Relaxed surfaces of MnAl2O4 (Fd-3m)

Miller indices refer to the conventional cell with roughly a = 8.2 Å. A slab's termination, or an adsorbate's site, needn't be the most stable one. Unless it was free, the lattice is the bulk crystal's, which may come from another functional.

A (100) slab (24 Al, 12 Mn and 48 O atoms), relaxed in r2SCAN+U with the first 30 atoms held:
84
Lattice="5.8046 0 0 0 11.6092 0 0 0 26.5934" pbc="T T F"
Mn 2.902 4.353 11.244
Mn 2.902 10.158 11.244
O 1.259 1.451 12.135
O 4.545 1.451 12.135
O 1.259 7.256 12.135
O 4.545 7.256 12.135
Al 0 0 12.271
Al 0 2.902 12.271
Al 0 5.805 12.271
Al 0 8.707 12.271
O 1.259 4.353 12.406
O 4.545 4.353 12.406
O 1.259 10.158 12.406
O 4.545 10.158 12.406
Mn 2.902 1.451 13.297
Mn 2.902 7.256 13.297
O 0 3.094 14.187
O 0 5.613 14.187
O 0 8.899 14.187
O 0 11.417 14.187
Al 1.451 4.353 14.323
Al 4.353 4.353 14.323
Al 1.451 10.158 14.323
Al 4.353 10.158 14.323
O 2.902 3.094 14.459
O 2.902 5.613 14.459
O 2.902 8.899 14.459
O 2.902 11.417 14.459
Mn 0 1.451 15.349
Mn 0 7.256 15.349
O 1.728 4.353 8.031
O 4.077 4.353 8.031
O 1.664 10.158 8.033
O 4.141 10.158 8.033
Mn 0 0.003 8.168
Mn 0 8.707 8.167
O 1.648 1.37 8.26
O 4.157 1.37 8.26
Al 2.902 2.961 8.289
Al 2.902 5.745 8.289
O 1.647 7.338 8.26
O 4.157 7.338 8.26
Al 2.902 8.756 8.366
Al 2.902 11.561 8.366
Mn 0 4.353 8.992
O 2.902 2.687 10.113
O 2.902 6.02 10.113
O 2.902 0.219 10.169
Al 1.43 1.472 10.247
Al 4.375 1.472 10.247
Al 1.429 7.235 10.244
Al 4.375 7.235 10.244
O 2.902 8.488 10.17
O 0 0.22 10.286
O 0 2.75 10.345
O 0 5.958 10.345
O 0 8.487 10.287
O 4.23 10.178 16.194
O 1.592 4.377 16.266
O 4.159 4.365 16.281
Al 2.979 8.756 16.34
O 1.669 10.138 16.337
Al 2.909 11.597 16.347
O 1.67 1.426 16.435
O 4.142 1.419 16.447
Al 2.903 2.921 16.431
Al 2.855 5.752 16.355
O 4.104 7.185 16.404
O 1.658 7.349 16.526
Mn 5.774 4.361 17.616
Mn 5.657 10.022 17.692
Al 4.216 7.094 18.229
Al 1.403 1.486 18.261
Al 4.404 1.465 18.278
O 2.902 2.621 18.3
Al 1.344 7.142 18.317
O 3.697 8.76 18.306
O 2.913 0.165 18.363
O 2.78 6.094 18.365
O 0.023 0.24 18.54
O 5.801 2.622 18.517
O 5.679 6.232 18.543
O 0.948 8.712 18.956
Mn 2.358 10.043 19.103
